Relaxed structures from a DFT study of one Kr atom in amorphous SiO2 with one OH group to six Si (modelled as Si36O75H6)

They can include metastable forms, forms that only their symmetry keeps from distorting, and reference structures, such as a clean host or a free molecule. Many lattices were held, and may come from another functional. Learned potentials proposed many of the starting structures, and made any amorphous part.

A cell of the film with one added Kr (6 H, 1 Kr, 75 O and 36 Si atoms), relaxed in r2SCAN+rVV10:
118
Lattice="11.7475 0.0264 -0.0917 0.0264 11.8436 -0.0586 -0.0916 -0.0584 12.0127" pbc="T T T"
Si 2.797 6.468 0.08
Si 5.59 10.464 0.123
O 9.133 10.75 0.273
Si 9.976 7.423 0.366
O 1.939 7.8 0.424
O 2.028 5.14 0.55
O 9.593 5.872 0.508
O 0.502 9.979 0.467
Si 9.506 0.433 0.651
O 11.123 0.485 0.831
Si 10.027 4.341 0.812
O 4.252 6.699 0.754
O 4.938 9.303 1.028
O 6.013 11.762 0.988
Si 2.73 1.569 1.124
O 1.965 0.161 1.317
Si 0.554 11.292 1.4
O 11.456 4.351 1.549
O 1.787 2.762 1.635
O 8.917 3.607 1.744
Si 1.314 4.293 1.714
Si 4.761 7.87 1.75
O 10.435 8.055 1.773
O 4.1 1.546 1.976
O 8.902 0.969 2.059
Si 5.598 0.997 2.195
O 6.647 2.224 2.194
O 6.192 7.462 2.401
Si 8.228 2.365 2.548
O 7.489 9.774 2.836
O 3.595 8.021 2.87
O 0.358 10.881 2.949
O 1.759 4.991 3.096
H 6.988 10.559 3.108
Si 10.178 7.793 3.339
Si 7.178 8.295 3.398
O 5.703 0.165 3.595
O 8.596 7.545 3.588
O 10.988 6.462 3.758
O 8.399 2.547 4.156
Si 3.256 8.782 4.243
O 10.765 9.047 4.155
Si 0.322 9.977 4.283
O 4.132 10.121 4.305
O 1.679 9.062 4.388
O 2.247 2.893 4.579
Si 1.911 4.477 4.612
O 6.962 4.602 4.713
O 6.431 8.351 4.83
Si 4.803 11.505 4.77
O 4.94 2.669 4.898
H 5.375 3.536 4.915
O 9.641 4.647 5.042
Si 10.907 5.614 5.129
O 3.519 0.618 5.154
Si 8.293 3.791 5.197
H 6.675 5.382 5.221
Si 3.478 2.217 5.386
O 0.506 4.704 5.403
O 3.15 5.191 5.353
H 3.256 6.158 5.42
O 3.863 7.82 5.442
O 0.156 10.914 5.583
Si 5.417 7.888 5.981
O 5.781 11.289 6.037
O 10.751 6.678 6.33
O 5.895 6.413 6.46
O 8.168 3.444 6.787
O 3.102 2.497 6.947
H 0.226 3.329 6.948
O 5.507 8.932 7.189
Si 0.039 10.758 7.191
Si 6.158 10.412 7.345
O 5.068 4.119 7.445
O 11.379 2.914 7.478
O 7.75 10.242 7.481
O 1.149 9.668 7.612
O 10.338 10.249 7.562
Si 5.718 5.541 7.833
Si 10.169 6.737 7.836
O 0.333 0.329 7.931
O 9.051 7.936 7.914
Si 3.665 3.557 8.011
Si 8.368 4.216 8.211
O 9.591 5.266 8.185
O 2.32 7.417 8.221
Si 9.031 9.548 8.184
O 2.657 4.809 8.271
O 7.118 5.215 8.517
Si 0.072 1.757 8.63
Si 1.975 8.904 8.746
O 5.524 11.098 8.663
O 4.714 6.369 8.781
O 11.398 7.06 8.814
Si 3.095 6.215 8.944
O 3.414 9.597 8.963
O 3.121 0.324 9.314
O 3.901 2.822 9.429
O 8.479 3.12 9.397
O 1.356 2.198 9.513
Si 4.136 10.925 9.484
O 10.604 1.618 9.585
H 11.222 7.176 9.766
O 8.951 9.827 9.78
Si 2.825 1.753 9.995
O 1.202 8.981 10.165
Si 9.5 2.409 10.438
O 2.813 6.264 10.51
O 4.385 10.852 11.07
Si 8.344 9.653 11.266
O 6.754 9.866 11.284
O 8.853 1.309 11.448
O 10.123 3.555 11.395
O 11.159 7.662 11.397
O 2.981 1.729 11.584
Kr 6.062 4.22 11.615
Si 0.736 8.6 11.649
O 8.612 8.139 11.778

A cell of the film with one added Kr (6 H, 1 Kr, 75 O and 36 Si atoms), relaxed in r2SCAN+rVV10:
118
Lattice="11.7475 0.0264 -0.0917 0.0264 11.8436 -0.0586 -0.0916 -0.0584 12.0127" pbc="T T T"
Si 2.779 6.447 0.093
Si 5.594 10.437 0.123
O 9.122 10.777 0.303
Si 9.989 7.441 0.361
O 1.949 7.798 0.436
O 9.61 5.889 0.46
O 0.498 9.978 0.474
Si 9.507 0.463 0.65
O 1.982 5.136 0.564
O 11.123 0.493 0.841
Si 10.013 4.354 0.76
O 4.246 6.639 0.76
O 4.971 9.233 0.99
O 5.987 11.727 1.011
Si 2.717 1.566 1.128
O 1.962 0.152 1.302
Si 0.55 11.293 1.403
O 11.416 4.322 1.546
O 1.765 2.749 1.645
O 8.848 3.656 1.645
Si 1.276 4.277 1.723
Si 4.779 7.817 1.74
O 10.457 8.046 1.775
O 8.894 1.04 2.034
O 4.078 1.528 1.992
O 6.607 2.237 2.13
Si 5.582 0.99 2.193
O 6.198 7.396 2.41
Si 8.181 2.431 2.483
O 7.438 9.723 2.771
O 3.621 8.008 2.861
O 0.364 10.89 2.955
O 1.719 4.969 3.107
H 6.984 10.522 3.08
Si 10.198 7.792 3.341
Si 7.177 8.256 3.39
O 5.721 0.191 3.611
O 8.615 7.545 3.588
O 11.012 6.468 3.77
O 8.344 2.675 4.078
Si 3.284 8.779 4.228
O 10.792 9.044 4.154
Si 0.351 9.971 4.281
O 4.162 10.12 4.294
O 1.707 9.057 4.362
O 2.236 2.881 4.597
Si 1.89 4.464 4.622
O 6.926 4.699 4.708
O 6.449 8.331 4.834
Si 4.824 11.505 4.778
O 4.932 2.69 4.896
H 5.333 3.574 4.913
Kr 8.919 11.696 5.006
O 9.616 4.701 5.054
Si 10.908 5.629 5.145
O 3.537 0.615 5.162
Si 8.249 3.87 5.168
O 3.132 5.189 5.349
H 6.621 5.439 5.266
Si 3.479 2.213 5.392
O 0.488 4.688 5.42
H 3.24 6.156 5.414
O 3.877 7.82 5.436
O 0.214 10.893 5.593
Si 5.425 7.891 5.988
O 5.793 11.284 6.052
O 10.776 6.695 6.347
O 5.892 6.424 6.499
O 8.123 3.476 6.752
H 0.226 3.328 6.927
O 3.113 2.484 6.957
O 5.507 8.938 7.193
Si 0.061 10.744 7.197
O 5.063 4.125 7.446
Si 6.163 10.411 7.368
O 11.388 2.895 7.454
O 7.748 10.222 7.545
O 1.156 9.644 7.623
O 10.354 10.244 7.571
O 0.36 0.317 7.931
Si 5.712 5.54 7.864
Si 10.186 6.727 7.853
Si 3.667 3.552 8.016
O 9.081 7.936 7.959
Si 8.353 4.213 8.192
O 9.58 5.258 8.159
O 2.332 7.408 8.23
Si 9.055 9.548 8.218
O 2.651 4.798 8.272
Si 0.089 1.751 8.614
O 7.109 5.204 8.55
O 5.522 11.109 8.676
O 4.705 6.349 8.823
O 11.42 7.002 8.841
Si 1.992 8.895 8.755
Si 3.084 6.197 8.961
O 3.426 9.597 8.959
O 3.121 0.325 9.336
O 3.912 2.825 9.439
O 8.48 3.101 9.361
O 1.365 2.205 9.503
Si 4.136 10.925 9.497
O 10.614 1.609 9.561
H 11.241 7.145 9.789
O 9.003 9.847 9.812
Si 2.829 1.76 10.003
O 1.225 8.98 10.176
Si 9.51 2.407 10.404
O 2.776 6.239 10.522
O 4.378 10.832 11.082
O 10.134 3.568 11.345
Si 8.358 9.678 11.283
O 6.768 9.89 11.265
O 8.869 1.315 11.424
O 11.17 7.678 11.392
O 2.976 1.747 11.594
Si 0.751 8.603 11.658
O 8.619 8.167 11.801

A cell of the film with one added Kr (6 H, 1 Kr, 75 O and 36 Si atoms), relaxed in r2SCAN+rVV10:
118
Lattice="11.7475 0.0264 -0.0917 0.0264 11.8436 -0.0586 -0.0916 -0.0584 12.0127" pbc="T T T"
Si 2.774 6.479 0.085
Si 5.583 10.445 0.109
Si 9.989 7.401 0.349
O 9.097 10.742 0.288
O 1.933 7.823 0.435
O 0.469 9.997 0.405
O 9.601 5.849 0.467
O 1.996 5.157 0.553
Si 9.461 0.426 0.668
Si 10.027 4.322 0.801
O 4.24 6.685 0.751
O 11.073 0.47 0.886
O 4.925 9.287 1.015
O 6.005 11.744 0.972
Si 2.698 1.557 1.133
O 1.914 0.164 1.34
Si 0.517 11.264 1.399
O 1.792 2.777 1.644
O 11.444 4.341 1.559
O 8.895 3.609 1.725
Si 1.302 4.303 1.726
Si 4.761 7.856 1.744
O 10.464 8.006 1.764
O 4.07 1.503 1.98
O 8.821 0.976 2.054
O 6.59 2.253 2.119
Si 5.583 0.989 2.166
O 6.196 7.453 2.386
Si 8.161 2.389 2.524
O 7.504 9.753 2.834
O 3.617 8.01 2.885
O 0.353 10.763 2.921
O 1.752 5.016 3.099
H 7.013 10.546 3.102
Si 10.184 7.73 3.325
Si 7.186 8.272 3.387
O 5.73 0.181 3.578
O 8.598 7.506 3.557
O 10.97 6.386 3.742
Kr 11.309 1.804 4.117
O 8.267 2.584 4.135
O 10.78 8.963 4.167
Si 3.284 8.788 4.25
Si 0.327 9.901 4.28
O 4.133 10.148 4.284
O 1.702 9.021 4.409
O 2.374 2.967 4.565
Si 1.959 4.529 4.617
O 6.993 4.712 4.726
O 6.456 8.324 4.829
Si 4.83 11.52 4.753
H 5.423 3.58 4.943
O 5.036 2.69 4.976
O 9.686 4.553 5.062
Si 10.917 5.567 5.132
O 3.567 0.655 5.151
Si 8.265 3.812 5.201
O 3.184 5.272 5.347
H 6.701 5.456 5.284
Si 3.551 2.251 5.406
O 0.556 4.722 5.428
H 3.265 6.239 5.449
O 3.898 7.859 5.469
O 0.145 10.855 5.564
Si 5.452 7.899 6.002
O 5.81 11.288 6.016
O 10.716 6.653 6.308
O 5.91 6.429 6.514
O 8.116 3.471 6.795
O 3.119 2.503 6.959
H 0.233 3.369 6.978
O 5.562 8.948 7.202
Si 0.046 10.755 7.176
Si 6.186 10.439 7.342
O 11.375 2.95 7.496
O 5.058 4.136 7.479
O 7.778 10.29 7.494
O 1.175 9.692 7.608
O 10.36 10.243 7.584
Si 10.147 6.737 7.819
O 0.324 0.354 7.866
Si 5.709 5.553 7.881
O 9.039 7.948 7.895
Si 3.658 3.562 8.037
Si 8.341 4.219 8.23
O 9.558 5.276 8.188
O 2.319 7.419 8.199
Si 9.041 9.556 8.191
O 2.641 4.809 8.284
Si 0.06 1.759 8.614
O 7.094 5.208 8.586
O 5.528 11.128 8.648
Si 1.993 8.908 8.731
O 4.694 6.375 8.82
O 11.388 7.063 8.781
O 3.436 9.593 8.942
Si 3.073 6.22 8.951
O 3.118 0.321 9.305
O 8.476 3.116 9.407
O 1.341 2.179 9.509
O 3.882 2.827 9.459
Si 4.143 10.929 9.468
O 10.588 1.59 9.56
H 11.224 7.171 9.737
O 8.959 9.812 9.791
Si 2.808 1.741 10
O 1.219 8.969 10.148
Si 9.499 2.385 10.432
O 2.762 6.286 10.511
O 4.384 10.843 11.053
Si 8.338 9.636 11.271
O 6.745 9.836 11.272
O 8.844 1.289 11.44
O 10.143 3.514 11.398
O 11.165 7.651 11.372
O 2.946 1.697 11.59
Si 0.733 8.601 11.628
O 8.62 8.128 11.788

A cell of the film with one added Kr (6 H, 1 Kr, 75 O and 36 Si atoms), relaxed in r2SCAN+rVV10:
118
Lattice="11.7475 0.0264 -0.0917 0.0264 11.8436 -0.0586 -0.0916 -0.0584 12.0127" pbc="T T T"
Si 2.808 6.556 0.058
Si 5.634 10.531 0.107
O 9.154 10.738 0.317
Si 9.997 7.401 0.383
O 1.933 7.871 0.418
O 0.492 10.033 0.425
O 9.609 5.845 0.48
O 4.306 6.894 0.581
Si 9.507 0.428 0.69
O 2.126 5.232 0.651
O 11.125 0.517 0.845
Si 10.065 4.325 0.817
O 6.1 11.827 0.948
O 4.941 9.452 1.077
Si 2.75 1.571 1.15
O 1.955 0.187 1.387
Si 0.545 11.309 1.409
O 11.511 4.381 1.511
O 1.86 2.812 1.64
Si 1.364 4.336 1.745
Si 4.792 7.969 1.693
O 8.98 3.596 1.789
O 10.5 7.976 1.798
O 4.135 1.518 1.979
O 8.928 0.956 2.109
Si 5.644 1.003 2.19
O 6.693 2.229 2.216
O 6.235 7.561 2.317
Kr 4.883 4.637 2.506
Si 8.27 2.361 2.591
O 3.626 8.018 2.824
O 7.572 9.806 2.947
O 0.316 10.846 2.936
O 1.717 4.988 3.172
H 7.027 10.579 3.167
Si 10.204 7.732 3.361
Si 7.209 8.301 3.394
O 5.728 0.152 3.579
O 8.611 7.514 3.564
O 10.983 6.396 3.817
O 8.412 2.528 4.203
Si 3.28 8.768 4.208
O 10.793 8.986 4.176
Si 0.325 9.949 4.275
O 4.178 10.094 4.291
O 1.707 9.069 4.354
O 2.307 2.865 4.589
Si 1.919 4.438 4.663
O 6.987 4.577 4.811
O 6.44 8.257 4.815
Si 4.841 11.482 4.762
O 4.991 2.599 5.038
H 5.408 3.474 5.076
O 9.659 4.59 5.132
O 3.547 0.573 5.185
Si 10.923 5.557 5.195
Si 8.307 3.746 5.275
H 6.702 5.361 5.314
Si 3.496 2.169 5.443
O 3.142 5.167 5.415
H 3.252 6.137 5.436
O 3.863 7.79 5.405
O 0.515 4.632 5.467
O 0.147 10.894 5.569
Si 5.408 7.852 5.969
O 5.849 11.258 6.005
O 10.776 6.624 6.392
O 5.862 6.39 6.504
O 8.161 3.383 6.861
O 3.058 2.464 6.987
H 0.221 3.333 6.991
O 5.495 8.921 7.157
Si 0.039 10.755 7.179
Si 6.181 10.383 7.328
O 11.372 2.933 7.531
O 5.017 4.102 7.476
O 7.763 10.18 7.515
O 1.181 9.697 7.594
O 10.353 10.221 7.573
O 0.305 0.337 7.909
Si 5.672 5.519 7.875
Si 10.188 6.681 7.897
Si 3.607 3.553 8.034
O 9.1 7.904 7.982
O 9.548 5.235 8.237
O 2.316 7.436 8.19
Si 9.06 9.518 8.221
Si 8.326 4.187 8.273
O 2.592 4.805 8.268
O 7.068 5.18 8.561
O 5.528 11.096 8.622
Si 0.035 1.74 8.652
Si 1.984 8.92 8.735
O 4.66 6.335 8.826
Si 3.033 6.212 8.938
O 11.433 6.94 8.873
O 3.424 9.595 8.994
O 3.13 0.332 9.291
O 3.834 2.85 9.471
O 8.423 3.115 9.481
Si 4.153 10.94 9.464
O 10.539 1.582 9.573
O 1.304 2.14 9.576
H 11.259 7.104 9.818
O 8.992 9.816 9.817
Si 2.796 1.733 10.017
O 1.171 8.995 10.132
Si 9.474 2.378 10.47
O 2.688 6.275 10.492
O 4.438 10.91 11.044
Si 8.373 9.644 11.3
O 6.781 9.863 11.292
O 10.146 3.503 11.418
O 11.157 7.682 11.397
O 8.828 1.287 11.489
O 2.981 1.675 11.601
Si 0.72 8.639 11.628
O 8.625 8.137 11.836

A cell of the film with one added Kr (6 H, 1 Kr, 75 O and 36 Si atoms), relaxed in r2SCAN+rVV10:
118
Lattice="11.7475 0.0264 -0.0917 0.0264 11.8436 -0.0586 -0.0916 -0.0584 12.0127" pbc="T T T"
Si 2.707 6.46 -0.001
Si 5.45 10.441 0.119
Si 9.929 7.449 0.22
O 9.117 10.787 0.211
O 9.569 5.884 0.35
O 1.875 5.145 0.415
O 1.882 7.806 0.376
O 0.457 9.994 0.463
Si 9.492 0.473 0.577
O 4.159 6.62 0.709
O 11.107 0.529 0.759
Si 9.988 4.37 0.766
O 4.859 9.227 0.985
O 5.733 11.76 1.015
O 1.966 0.199 1.174
Si 2.735 1.621 1.167
Si 0.55 11.349 1.326
O 1.664 2.76 1.536
O 8.809 3.647 1.63
Si 1.233 4.306 1.63
O 11.37 4.418 1.601
O 10.338 8.06 1.648
Si 4.679 7.797 1.699
O 8.879 1.017 1.977
O 3.981 1.586 2.202
O 6.585 2.169 2.222
Si 5.482 0.983 2.28
O 6.113 7.386 2.345
Si 8.181 2.393 2.485
O 3.51 7.987 2.807
O 7.321 9.729 2.852
O 0.392 10.985 2.893
O 1.827 4.954 2.976
Si 10.111 7.852 3.223
H 6.826 10.496 3.183
Si 7.081 8.218 3.363
O 8.543 7.535 3.51
O 5.618 0.132 3.673
O 11.039 6.615 3.685
O 10.632 9.177 3.975
O 8.442 2.62 4.078
Si 3.124 8.749 4.165
Si 0.245 10.017 4.175
O 1.54 9.015 4.287
O 3.934 10.132 4.26
O 2.269 2.846 4.538
Si 1.954 4.439 4.492
O 6.993 4.623 4.719
O 9.694 4.767 4.843
O 6.323 8.184 4.796
Si 4.693 11.438 4.823
O 4.953 2.66 5.042
H 5.343 3.543 4.953
Si 10.983 5.696 5.011
Si 8.384 3.878 5.111
O 3.232 5.118 5.199
O 3.512 0.626 5.344
O 0.558 4.753 5.252
H 6.64 5.345 5.271
H 3.255 6.081 5.345
O 3.719 7.759 5.347
Si 3.461 2.239 5.466
O 0.09 10.922 5.497
Si 5.26 7.729 5.906
O 5.658 11.039 6.047
O 10.865 6.7 6.269
O 5.69 6.251 6.415
O 8.431 3.568 6.713
O 2.989 2.664 6.981
Si 11.651 10.807 7.002
H 0.706 3.091 7.137
O 5.326 8.709 7.163
O 7.66 9.876 7.327
Si 6.079 10.128 7.316
O 10.143 10.477 7.46
O 0.825 9.542 7.573
O 5.04 4.068 7.698
O 0.332 0.328 7.808
Si 10.432 6.754 7.821
Kr 6.822 1.383 7.883
Si 5.728 5.513 7.885
O 0.26 2.996 7.986
Si 3.474 3.798 8.019
O 2.7 5.232 7.976
O 9.38 7.98 8.031
Si 9.013 9.555 8.143
Si 8.523 4.32 8.158
O 9.76 5.339 8.214
O 2.694 7.849 8.294
O 7.227 5.278 8.369
Si 1.908 9.191 8.701
O 2.97 10.402 8.709
O 5.587 10.707 8.729
Si 0.257 1.595 8.795
O 0.006 6.911 8.82
O 4.844 6.409 8.9
Si 3.204 6.466 8.908
O 3.998 0.851 9.413
O 8.616 3.257 9.376
O 3.305 3.319 9.549
Si 4.207 11.102 9.451
O 10.646 1.602 9.562
H 11.557 7.017 9.679
O 8.799 9.957 9.7
O 1.458 1.461 9.874
Si 2.99 1.867 10.156
O 1.235 9.101 10.164
Si 9.569 2.44 10.401
O 2.741 6.322 10.424
O 4.238 10.686 11.008
Si 8.271 9.719 11.21
O 11.134 7.715 11.28
O 6.692 9.95 11.345
O 8.842 1.348 11.368
O 10.229 3.521 11.409
O 8.572 8.18 11.631
Si 0.707 8.646 11.606
O 3.276 1.867 11.732

A cell of the film (6 H, 75 O and 36 Si atoms), relaxed in r2SCAN+rVV10:
117
Lattice="11.7475 0.0264 -0.0917 0.0264 11.8436 -0.0586 -0.0916 -0.0584 12.0127" pbc="T T T"
Si 2.8 6.468 0.081
Si 5.593 10.453 0.12
O 9.135 10.754 0.279
Si 9.991 7.423 0.36
O 1.969 7.819 0.417
O 9.604 5.872 0.492
O 0.503 9.982 0.464
O 2.006 5.159 0.565
Si 9.508 0.437 0.655
O 4.264 6.674 0.75
O 11.124 0.489 0.836
Si 10.028 4.34 0.806
O 4.945 9.282 1.015
O 6.004 11.751 0.99
Si 2.729 1.574 1.121
O 1.966 0.165 1.304
Si 0.558 11.294 1.397
O 1.787 2.768 1.633
O 11.446 4.344 1.563
O 8.902 3.616 1.725
Si 1.305 4.296 1.724
Si 4.771 7.852 1.744
O 10.442 8.049 1.771
O 4.096 1.544 1.979
O 8.901 0.98 2.058
Si 5.594 0.997 2.189
O 6.64 2.228 2.167
O 6.202 7.453 2.4
Si 8.217 2.376 2.536
O 7.487 9.77 2.833
O 3.607 8.008 2.865
O 0.371 10.884 2.946
O 1.752 4.985 3.109
H 6.987 10.556 3.105
Si 10.186 7.793 3.337
Si 7.182 8.291 3.397
O 5.707 0.175 3.595
O 8.604 7.548 3.588
O 10.993 6.462 3.762
O 8.382 2.564 4.145
O 10.777 9.049 4.148
Si 3.268 8.777 4.236
Si 0.335 9.977 4.278
O 4.146 10.116 4.292
O 1.692 9.062 4.381
O 2.236 2.883 4.589
Si 1.893 4.466 4.623
O 6.928 4.597 4.727
O 6.438 8.343 4.83
Si 4.807 11.504 4.765
O 4.929 2.664 4.895
H 5.369 3.53 4.92
O 9.608 4.67 5.038
Si 10.893 5.612 5.131
O 3.516 0.609 5.153
Si 8.27 3.798 5.198
H 6.645 5.378 5.238
Si 3.471 2.207 5.389
O 0.479 4.68 5.402
O 3.122 5.186 5.373
H 3.237 6.153 5.428
O 3.871 7.817 5.44
O 0.166 10.916 5.576
Si 5.423 7.887 5.983
O 5.784 11.29 6.033
O 10.753 6.675 6.335
O 5.905 6.417 6.475
O 8.158 3.447 6.79
H 0.218 3.33 6.941
O 3.101 2.486 6.952
O 5.513 8.936 7.187
Si 0.045 10.763 7.184
Si 6.163 10.416 7.343
O 5.055 4.125 7.431
O 11.38 2.917 7.481
O 7.755 10.25 7.479
O 1.146 9.665 7.605
O 10.34 10.262 7.554
Si 5.71 5.538 7.842
Si 10.167 6.739 7.84
O 0.346 0.333 7.925
O 9.06 7.948 7.918
Si 3.657 3.56 8.006
Si 8.356 4.214 8.218
O 9.57 5.274 8.184
O 2.317 7.419 8.223
Si 9.038 9.56 8.183
O 2.643 4.808 8.265
O 7.097 5.195 8.544
Si 0.079 1.758 8.628
Si 1.977 8.91 8.74
O 5.53 11.101 8.661
O 4.701 6.363 8.786
O 11.399 7.047 8.819
Si 3.082 6.21 8.944
O 3.413 9.608 8.948
O 3.136 0.336 9.317
O 3.904 2.84 9.432
O 8.481 3.12 9.405
O 1.361 2.2 9.513
Si 4.142 10.929 9.48
O 10.607 1.612 9.579
H 11.228 7.165 9.772
O 8.961 9.844 9.779
Si 2.833 1.764 9.996
O 1.205 8.991 10.16
Si 9.509 2.405 10.436
O 2.798 6.25 10.511
O 4.388 10.84 11.065
Si 8.355 9.659 11.264
O 6.763 9.865 11.283
O 8.86 1.308 11.447
O 10.14 3.548 11.394
O 11.183 7.656 11.4
O 2.988 1.741 11.585
Si 0.751 8.605 11.647
O 8.633 8.145 11.767

A cell of the film with one added Kr (6 H, 1 Kr, 75 O and 36 Si atoms), relaxed in r2SCAN+rVV10:
118
Lattice="12.1212 -0.1404 -0.359 -0.1419 11.7578 -0.3131 -0.3611 -0.3112 11.8695" pbc="T T T"
O 7.967 0.92 -0.18
O 9.274 9.617 -0.202
O 0.415 0.038 0.015
Si 1.926 0.579 0.193
Si 7.609 4.34 0.205
O 10.512 1.414 0.278
O 8.804 3.333 0.6
O 7.932 5.874 0.569
O 1.771 2.09 0.735
Si 9.006 1.732 0.753
Si 2.22 3.631 0.754
O 6.28 3.78 0.916
O 2.527 11.338 0.925
O 3.453 7.66 1.167
O 3.719 3.616 1.334
Si 9.753 9.274 1.302
O 11.368 9.274 1.348
O 1.277 4.591 1.652
O 9.351 7.769 1.733
Si 5.096 4.178 1.919
Si 8.025 6.858 1.856
O 6.816 7.95 1.89
O 5.03 5.776 2.032
O 8.854 1.246 2.281
O 0.445 7.072 2.259
O 9.123 10.375 2.297
Si 3.963 6.899 2.494
Si 2.103 10.946 2.452
Si 0.225 8.611 2.711
O 1.631 9.409 2.656
Si 1.206 5.745 2.788
O 5.763 10.222 2.789
O 1.022 0.177 3.129
O 8.055 5.862 3.129
O 2.71 6.188 3.228
Si 6.127 8.693 3.151
Si 9.282 0.076 3.324
O 5.416 3.537 3.348
O 3.347 11.149 3.436
O 4.739 7.91 3.488
O 5.605 0.953 3.777
O 11.671 8.5 3.826
Si 4.916 11.205 3.762
O 10.78 0.332 3.882
H 7.99 6.146 4.048
O 0.35 2.54 4.07
O 0.406 5.17 4.06
Si 0.193 0.947 4.265
O 3.311 2.302 4.261
Si 4.933 2.343 4.294
H 7.469 0.654 4.444
O 7.141 8.671 4.404
O 8.252 0.094 4.57
H 2.857 1.868 4.997
Si 0.229 3.869 4.985
O 10.864 3.681 5.286
Si 11.155 8.693 5.334
O 5.049 10.815 5.324
O 9.567 9.051 5.394
O 0.86 0.583 5.704
Si 8.033 8.658 5.736
O 5.499 2.595 5.777
H 5.907 10.701 5.757
O 1.351 3.933 6.153
O 11.411 7.327 6.159
O 7.968 7.12 6.259
Kr 2.816 7.916 6.424
O -0.107 10.011 6.374
O 4.728 5.002 6.7
Si 0.39 11.494 6.73
Si 10.379 4.005 6.792
O 8.928 4.722 6.8
O 7.356 9.661 6.838
Si 4.867 3.418 7.007
H 5.353 5.6 7.135
O 3.382 2.796 7.311
O 11.497 5.014 7.422
O 11.466 0.308 7.526
Si 8.455 6.142 7.456
Si 1.942 3.505 7.592
Si 11.301 6.606 7.604
O 1.746 11.519 7.615
O 10.366 2.684 7.715
O 5.885 3.17 8.232
O 9.777 6.787 8.159
Si 11.556 1.741 8.275
O 0.891 2.507 8.312
O 7.193 5.969 8.439
Si 7.191 9.783 8.457
O 2.249 4.71 8.639
O 3.565 10.235 8.95
O 7.047 11.344 8.93
O 0.272 7.304 8.992
O 5.857 9.018 8.993
O 8.492 9.062 9.097
Si 2.112 10.905 9.059
H 7.224 5.342 9.184
O 0.945 9.825 9.353
Si 5.654 3.117 9.816
O 11.373 1.528 9.861
Si 4.69 9.64 9.944
O 9.855 11.053 9.896
Si 2.865 4.664 10.135
Si 0.352 8.513 10.064
O 4.269 3.852 10.183
O 10.956 8.645 10.177
Si 9.583 9.489 10.208
O 5.656 1.571 10.271
O 6.917 3.938 10.472
O 2.282 0.222 10.601
Si 6.499 0.231 10.588
O 3.119 6.161 10.657
O 5.347 10.843 10.827
Si 10.919 0.401 10.926
O 4.008 8.572 10.923
O 1.832 3.903 11.116
O 1.372 8.077 11.24
Si 2.892 7.539 11.457

A cell of the film with one added Kr (6 H, 1 Kr, 75 O and 36 Si atoms), relaxed in r2SCAN+rVV10:
118
Lattice="12.1212 -0.1404 -0.359 -0.1419 11.7578 -0.3131 -0.3611 -0.3112 11.8695" pbc="T T T"
O 7.954 0.909 -0.178
O 9.263 9.61 -0.2
O 0.41 0.037 0.022
Si 1.921 0.582 0.194
Si 7.604 4.331 0.214
O 10.499 1.411 0.274
O 8.785 3.317 0.628
O 7.925 5.864 0.581
O 1.758 2.09 0.741
Si 8.994 1.716 0.759
Si 2.224 3.627 0.768
O 6.265 3.779 0.912
O 2.529 11.343 0.922
O 3.442 7.658 1.171
Si 9.755 9.26 1.298
O 11.372 9.262 1.318
O 3.717 3.598 1.357
O 1.287 4.593 1.666
O 9.357 7.755 1.731
Si 5.093 4.177 1.927
Si 8.025 6.853 1.863
O 6.82 7.951 1.889
O 5.019 5.775 2.033
O 8.849 1.22 2.283
O 0.444 7.07 2.265
O 9.138 10.356 2.307
Si 2.106 10.948 2.448
Si 3.959 6.904 2.499
O 1.633 9.411 2.642
Si 0.226 8.615 2.696
Si 1.21 5.747 2.801
O 5.765 10.227 2.779
O 1.024 0.176 3.13
O 8.051 5.866 3.142
Si 6.131 8.699 3.146
O 2.71 6.199 3.245
Si 9.287 0.058 3.329
O 5.426 3.543 3.357
O 3.35 11.15 3.432
O 4.742 7.916 3.487
O 5.61 0.958 3.778
O 11.66 8.531 3.803
Si 4.921 11.208 3.757
O 10.784 0.328 3.885
O 0.349 2.54 4.066
O 0.408 5.168 4.07
H 7.979 6.153 4.06
Si 0.196 0.947 4.265
O 3.317 2.305 4.265
Si 4.94 2.347 4.299
O 7.148 8.685 4.396
H 7.481 0.644 4.456
O 8.257 0.074 4.576
H 2.863 1.875 5.003
Si 0.231 3.863 4.989
O 10.866 3.673 5.292
Si 11.164 8.698 5.319
O 5.055 10.814 5.317
O 9.571 9.029 5.409
O 0.864 0.59 5.704
Si 8.029 8.653 5.734
H 5.914 10.7 5.749
O 5.502 2.598 5.783
O 11.469 7.325 6.116
O 1.352 3.919 6.159
O 7.937 7.111 6.243
O -0.106 10.017 6.367
O 4.71 5.005 6.702
Si 0.385 11.501 6.728
Si 10.385 4.012 6.796
O 8.934 4.728 6.802
O 7.355 9.655 6.839
Si 4.867 3.422 7.011
H 5.34 5.61 7.119
O 3.386 2.793 7.32
O 11.505 5.028 7.411
Si 8.464 6.155 7.443
O 11.455 0.317 7.515
Si 1.944 3.498 7.6
Si 11.324 6.623 7.567
O 10.371 2.699 7.73
O 1.878 -0.233 7.934
O 9.794 6.838 8.09
O 5.892 3.185 8.232
Si 11.553 1.742 8.279
O 0.892 2.502 8.322
O 7.23 5.984 8.461
Si 7.182 9.777 8.458
O 2.246 4.702 8.649
O 3.54 10.216 8.947
O 7.042 11.339 8.929
O 0.284 7.327 8.963
O 5.844 9.018 8.99
O 8.478 9.053 9.102
Si 2.098 10.909 9.065
H 7.269 5.345 9.195
O 0.921 9.844 9.369
Si 5.662 3.121 9.816
O 11.369 1.517 9.863
Si 4.675 9.636 9.942
O 9.852 11.041 9.899
Si 2.87 4.661 10.142
Si 0.342 8.515 10.06
O 4.279 3.859 10.186
O 10.943 8.627 10.174
Si 9.574 9.478 10.209
O 5.655 1.573 10.261
O 6.929 3.929 10.479
O 2.279 0.229 10.603
Si 6.489 0.228 10.583
O 3.115 6.16 10.661
O 5.327 10.847 10.817
Si 10.912 0.392 10.928
Kr 10.658 5.019 10.88
O 4.001 8.571 10.929
O 1.845 3.897 11.13
O 1.363 8.072 11.235
Si 2.884 7.538 11.46
